Relaxed surfaces of ZnAl4S7 (Pmn21)

Miller indices refer to the conventional cell with roughly a = 15.2 Å, b = 6.5 Å, c = 6.2 Å. A slab's termination, or an adsorbate's site, needn't be the most stable one. Unless it was free, the lattice is the bulk crystal's, which may come from another functional.

A (010) slab (16 Al, 28 S and 4 Zn atoms), relaxed in r2SCAN+rVV10 with the first 24 atoms held:
48
Lattice="6.0794 0 0 0 14.8857 0 0 0 24.6092" pbc="T T F"
Al 3.251 1.856 10.078
Al 3.251 13.029 10.078
S 0.985 1.934 10.202
S 0.948 5.629 10.202
S 0.948 9.257 10.202
S 0.985 12.951 10.202
Zn 6.057 0 10.69
S 3.883 0 11.245
Al 0.214 3.824 11.19
Al 0.214 11.061 11.19
S 3.997 3.681 11.254
S 3.997 11.204 11.254
Al 3.254 3.618 13.419
S 0.958 3.761 13.356
S 0.843 7.443 13.365
S 0.958 11.124 13.356
Al 3.254 11.267 13.419
Zn 3.018 7.443 13.919
S 3.988 1.814 14.407
S 4.024 5.508 14.407
S 4.024 9.377 14.407
S 3.988 13.071 14.407
Al 0.211 5.586 14.531
Al 0.211 9.299 14.531
S 0.923 3.857 6.765
S 0.923 11.029 6.765
S 0.814 7.443 6.996
Al 2.907 3.694 7.537
Al 2.907 11.192 7.537
Zn 2.955 7.443 7.572
S 4.068 5.544 7.86
S 4.068 9.342 7.86
S 3.975 1.879 8.017
S 3.975 13.006 8.017
Al 0.264 5.512 8.093
Al 0.264 9.374 8.093
Al 3.304 1.931 16.517
Al 3.304 12.955 16.517
S 0.935 5.563 16.592
S 0.935 9.322 16.592
S 1.028 1.899 16.749
S 1.028 12.987 16.749
Zn 5.995 0 17.037
Al 5.947 3.749 17.072
Al 5.947 11.137 17.072
S 3.854 0 17.613
S 3.963 3.586 17.845
S 3.963 11.3 17.845

A (210) slab (24 Al, 42 S and 6 Zn atoms), relaxed in r2SCAN+rVV10 with the first 24 atoms held:
72
Lattice="6.0794 0 0 0 19.6134 0 0 0 27.7715" pbc="T T F"
S 3.988 11.29 11.816
S 4.024 1.392 11.894
Al 0.211 1.532 11.938
Al 3.254 9.277 12.241
S 0.958 18.995 12.234
S 0.958 9.127 12.286
Al 3.254 18.927 12.375
Zn 6.057 14.404 12.661
S 3.883 14.765 13.081
Al 3.251 12.597 13.405
S 0.948 2.903 13.471
S 0.985 12.619 13.55
S 4.024 8.486 14.222
S 3.988 18.201 14.3
Al 0.211 8.507 14.367
S 0.843 6.339 14.69
Zn 3.018 6.7 15.111
Al 0.214 2.177 15.396
S 3.997 2.11 15.537
Al 0.214 11.827 15.53
S 3.997 11.977 15.485
Al 3.251 19.573 15.834
S 0.985 0.099 15.877
S 0.948 9.815 15.955
S 3.631 15.874 6.398
S 1.127 4.484 7.15
S 3.656 7.315 7.164
S 0.604 13.596 7.462
S 3.884 11.117 7.761
Al 5.152 15.215 7.823
Al 2.194 15.138 7.87
Zn 6.014 11.365 8.139
Al 2.537 5.781 8.244
S 0.624 16.945 8.329
Al 3.322 9.096 8.404
S 1.075 9.494 8.786
Al 0.138 4.356 9.073
S 3.719 14.242 9.388
S 4.03 4.437 9.489
S 0.841 2.245 9.895
S 1.185 6.085 10.212
Zn 3.014 2.655 10.294
Al 0.22 8.131 10.334
S 4.043 8.103 10.471
Al 0.224 17.552 10.513
S 4.009 17.655 10.616
Al 3.305 15.546 11.093
S 1.088 15.685 11.342
S 4.128 5.42 16.429
Al 0.265 5.558 16.678
S 0.969 3.449 17.156
Al 3.264 3.552 17.259
S 1.003 13.001 17.301
Al 3.259 12.973 17.437
Zn 6.054 18.45 17.477
S 4.225 15.019 17.559
S 3.881 18.859 17.876
S 0.99 16.668 18.283
S 0.679 6.862 18.384
Al 3.178 16.749 18.699
S 4.114 11.61 18.985
S 3.664 4.159 19.442
Al 0.282 12.008 19.368
Al 5.577 15.323 19.527
Zn 2.974 9.739 19.632
Al 2.112 5.89 19.949
Al 5.233 5.966 19.901
S 0.845 9.988 20.011
S 3.644 7.508 20.309
S 0.616 13.789 20.607
S 4.167 16.621 20.621
S 0.592 5.231 21.373

A (100) slab (16 Al, 28 S and 4 Zn atoms), relaxed in r2SCAN+rVV10 with the first 16 atoms held:
48
Lattice="6.0794 0 0 0 12.7711 0 0 0 28.8257" pbc="T T F"
S 0.985 4.283 12.478
S 0.985 10.669 12.478
S 3.988 2.102 12.599
Al 3.251 4.159 12.556
S 3.988 8.488 12.599
Al 3.251 10.545 12.556
Zn 6.057 4.771 14.413
S 3.883 5.326 14.413
Zn 6.057 11.157 14.413
S 3.883 11.711 14.413
S 3.988 2.102 16.227
S 3.988 8.488 16.227
Al 3.251 4.159 16.269
S 0.985 4.283 16.347
Al 3.251 10.545 16.269
S 0.985 10.669 16.347
S 0.693 7.514 6.751
Zn 2.675 7.751 7.431
Al 0.204 8.581 8.644
S 0.903 10.664 8.72
S 4.002 1.865 8.752
S 0.912 4.215 8.858
S 4.021 8.53 8.926
Al 5.978 2.391 9.398
Al 0.226 5.344 10.613
S 0.957 7.489 10.583
Al 0.19 11.597 10.562
S 0.999 0.966 10.717
Al 3.317 1.132 10.726
S 4 5.352 10.734
S 3.99 11.699 10.749
Al 3.245 7.51 10.813
Al 3.245 1.125 18.013
S 3.99 5.313 18.077
S 0.999 7.351 18.109
Al 3.317 7.517 18.1
S 4 11.737 18.091
S 0.957 1.104 18.242
Al 0.226 11.73 18.213
Al 0.19 5.211 18.264
Al 5.978 8.776 19.428
S 4.021 2.145 19.899
S 0.912 10.601 19.968
S 0.903 4.278 20.106
S 4.002 8.251 20.074
Al 0.204 2.195 20.181
Zn 2.675 1.366 21.395
S 0.693 1.128 22.075
